Relaxed surfaces of MgHgTe2 (I-42d)

Miller indices refer to the conventional cell with roughly a = 6.5 Å, c = 13.0 Å. A slab's termination, or an adsorbate's site, needn't be the most stable one. Unless it was free, the lattice is the bulk crystal's, which may come from another functional.

A (001) slab (4 Hg, 4 Mg and 8 Te atoms), relaxed in r2SCAN with the first 6 atoms held:
16
Lattice="6.5006 0 0 0 6.5006 0 0 0 27.4163" pbc="T T F"
Te 4.875 1.672 12.071
Te 1.625 4.829 12.071
Hg 0 0 13.708
Mg 3.25 3.25 13.708
Te 1.672 1.625 15.345
Te 4.829 4.875 15.345
Te 1.578 1.759 8.747
Te 4.923 4.742 8.747
Mg 0 0 10.043
Hg 3.25 0 10.058
Mg 0 3.25 10.445
Mg 3.25 0 17.001
Hg 0 3.25 17
Te 5.087 1.373 18.69
Te 1.414 5.128 18.69
Hg 3.25 3.25 18.847
